Relaxed crystal structures

La2Y3Pt4 (P21/c), relaxed in r2SCAN:
{"group": "P2_1/c", "cell": {"a": 7.635, "b": 7.629, "c": 8.024, "beta": 108.93}, "sites": [["La", "4e", 0.3021, 0.1779, 0.4099], ["Y", "2a", 0, 0, 0], ["Y", "4e", 0.2546, 0.6634, 0.2497], ["Pt", "4e", 0.0012, 0.1338, 0.6261], ["Pt", "4e", 0.4064, 0.5383, 0.631]]}

LaPt5Ge2 (Immm), relaxed in r2SCAN:
{"group": "Immm", "cell": {"a": 4.03, "b": 7.154, "c": 9.869}, "sites": [["La", "2a", 0, 0, 0], ["Pt", "2d", 0.5, 0, 0.5], ["Pt", "8l", 0, 0.1967, 0.3552], ["Ge", "4j", 0.5, 0, 0.2516]]}

LaPt5Ge2 (I4/mmm), relaxed in r2SCAN:
{"group": "I4/mmm", "cell": {"a": 4.312, "c": 14.854}, "sites": [["La", "2a", 0, 0, 0], ["Pt", "2b", 0, 0, 0.5], ["Pt", "8g", 0, 0.5, 0.1466], ["Ge", "4e", 0, 0, 0.2572]]}

LaPt2Al2 (Cmme), no spin, relaxed in r2SCAN:
{"group": "Cmme", "cell": {"a": 5.854, "b": 6.574, "c": 10.128}, "sites": [["La", "4g", 0, 0.25, 0.7504], ["Pt", "4a", 0.25, 0, 0], ["Pt", "4g", 0, 0.25, 0.3717], ["Al", "4b", 0.25, 0, 0.5], ["Al", "4g", 0, 0.25, 0.1216]]}
